Relaxed point defects in CuPS (Pbcn)

Each is one defect in a periodic cell, named by the atoms that it adds and removes. Nearby atoms may have rearranged, and its site needn't be the most stable one. Unless it was free, the lattice is the bulk crystal's, which may come from another functional.

One Cu vacancy (Cu63P64S64, charge -1), relaxed in r2SCAN:
191
Lattice="-11.1371 0 11.9214 11.1371 0 11.9214 -11.1371 12.5061 0" pbc="T T T"
Cu -9.349 10.319 0.518
Cu -1.76 4.077 2.459
P 0.097 1.061 2.611
P -5.65 4.184 2.632
S -7.363 7.515 2.809
S -9.336 10.635 2.809
S -1.79 1.861 3.146
S -3.762 4.982 3.149
P -5.479 8.322 3.329
P -11.217 11.457 3.325
Cu -7.346 5.31 3.502
Cu -9.354 8.421 3.504
Cu -7.349 11.572 3.492
Cu -1.782 2.185 5.432
Cu -3.782 5.287 5.437
Cu -14.921 11.54 5.438
P -5.653 2.071 5.609
P 0.089 5.2 5.62
P -5.657 8.322 5.61
P -11.043 11.455 5.606
S 1.796 1.874 5.755
S -7.363 4.996 5.792
S -9.342 8.117 5.789
S -7.364 11.254 5.785
S -3.771 1.255 6.129
S -1.797 4.389 6.141
S -3.773 7.51 6.128
S -12.928 10.644 6.13
P -0.08 1.064 6.296
P -5.48 4.183 6.316
P -11.229 7.31 6.309
P -5.485 10.436 6.311
Cu 3.779 0.974 6.473
Cu -9.354 4.078 6.495
Cu 1.788 4.069 6.48
Cu -7.352 7.214 6.491
Cu -9.351 10.324 6.479
Cu -3.787 0.942 8.42
Cu -1.777 4.082 8.423
Cu -3.784 7.193 8.418
Cu -12.918 10.339 8.415
Cu -1.779 10.344 8.419
P 0.09 1.055 8.58
P -5.662 4.183 8.6
P -11.052 7.307 8.589
P 0.088 7.312 8.588
P -16.796 10.439 8.593
P -5.659 10.43 8.593
S -7.373 1.276 8.777
S 3.775 1.26 8.764
S -9.345 4.396 8.771
S 1.803 4.381 8.772
S -7.359 7.489 8.779
S -9.338 10.628 8.77
S -1.794 1.864 9.107
S -3.773 4.99 9.108
S -12.934 8.125 9.107
S -1.796 8.124 9.106
S -14.91 11.242 9.109
S -3.776 11.241 9.112
P -5.481 2.068 9.295
P 5.659 2.069 9.288
P -11.227 5.207 9.318
P -0.079 5.194 9.293
P -5.481 8.312 9.291
P -11.219 11.446 9.287
Cu -9.371 2.188 9.495
Cu 1.786 2.162 9.46
Cu -7.352 5.267 9.525
Cu 3.788 5.311 9.461
Cu -9.347 8.406 9.467
Cu -18.488 11.572 9.463
Cu -7.352 11.562 9.458
Cu -1.78 2.177 11.395
Cu -14.907 5.279 11.404
Cu -3.763 5.302 11.39
Cu -12.903 8.407 11.396
Cu -1.775 8.417 11.39
Cu -14.918 11.537 11.399
Cu -3.787 11.533 11.403
P -5.647 2.074 11.576
P 5.488 2.064 11.571
P -10.979 5.146 11.581
P 0.101 5.189 11.574
P -16.787 8.318 11.573
P -5.664 8.3 11.573
P -11.048 11.44 11.571
P 0.084 11.439 11.574
S 1.799 1.858 11.746
S -7.367 11.244 11.749
S -9.362 1.879 11.755
S -7.371 4.903 11.788
S 3.78 4.989 11.752
S -9.33 8.104 11.754
S 1.801 8.113 11.751
S -18.5 11.253 11.753
S -3.765 1.247 12.086
S 7.371 1.25 12.087
S -12.901 4.383 12.096
S -1.787 4.386 12.089
S -14.903 7.504 12.092
S -3.77 7.51 12.094
S -12.928 10.623 12.088
S -1.799 10.62 12.088
P -11.193 1.052 12.247
P -5.47 4.202 12.249
P -0.087 1.05 12.267
P 5.666 4.179 12.272
P -11.213 7.268 12.256
P -0.083 7.302 12.269
P -16.619 10.434 12.269
P -5.488 10.42 12.27
Cu -7.37 0.982 12.43
Cu 3.788 0.957 12.444
Cu 1.793 4.063 12.445
Cu -7.342 7.123 12.408
Cu 3.789 7.207 12.446
Cu -9.354 10.311 12.439
Cu -3.786 0.942 14.376
Cu 7.355 0.941 14.378
Cu -1.781 4.087 14.376
Cu -14.922 7.191 14.384
Cu -3.784 7.193 14.383
Cu -12.918 10.336 14.375
Cu -1.778 10.342 14.376
P 0.086 1.055 14.548
P -5.653 4.184 14.535
P -11.055 7.295 14.538
P 0.087 7.309 14.551
P -16.794 10.438 14.55
P -5.659 10.428 14.551
S -7.367 1.271 14.724
S 3.776 1.262 14.73
S -9.371 4.422 14.652
S 1.801 4.384 14.734
S -7.363 7.5 14.713
S -9.34 10.631 14.731
S -1.796 1.869 15.069
S -3.77 4.989 15.075
S -12.933 8.122 15.065
S -1.795 8.125 15.07
S -14.909 11.243 15.07
S -3.776 11.24 15.071
P -5.481 2.072 15.241
P 5.662 2.068 15.249
P -5.488 8.311 15.244
P -11.193 5.185 15.26
P -0.084 5.195 15.255
P -11.221 11.446 15.251
Cu -9.358 2.233 15.364
Cu 1.783 2.165 15.425
Cu -7.383 5.267 15.383
Cu -9.351 8.404 15.408
Cu -7.351 11.562 15.418
Cu -1.784 2.184 17.358
Cu -3.783 5.29 17.359
Cu -12.92 8.434 17.353
Cu -1.786 8.437 17.358
Cu -14.922 11.542 17.359
P -5.654 2.073 17.523
P 0.09 5.195 17.537
P -5.659 8.321 17.528
P -11.046 11.45 17.533
S 1.794 1.869 17.71
S -7.367 4.993 17.695
S -9.343 8.118 17.701
S -7.364 11.255 17.711
S -3.773 1.257 18.051
S -1.794 4.388 18.059
S -3.775 7.512 18.053
S -12.931 10.641 18.053
P -0.09 1.056 18.233
P -5.486 4.187 18.227
P -11.227 7.309 18.232
P -5.484 10.434 18.231
Cu 3.784 0.97 18.412
Cu -7.356 7.209 18.4
Cu -9.351 10.321 18.403
Cu -3.783 0.942 20.341
Cu -1.776 4.09 20.349
Cu -3.786 7.194 20.344
P 0.09 1.064 20.515
P -5.656 4.185 20.51
S -7.364 7.515 20.689
S -9.335 10.636 20.691
S -1.796 1.873 21.03
S -3.771 4.988 21.034
P -5.48 8.322 21.213
P -11.217 11.452 21.217
Cu -9.351 8.42 21.387
Cu -1.768 2.173 23.319
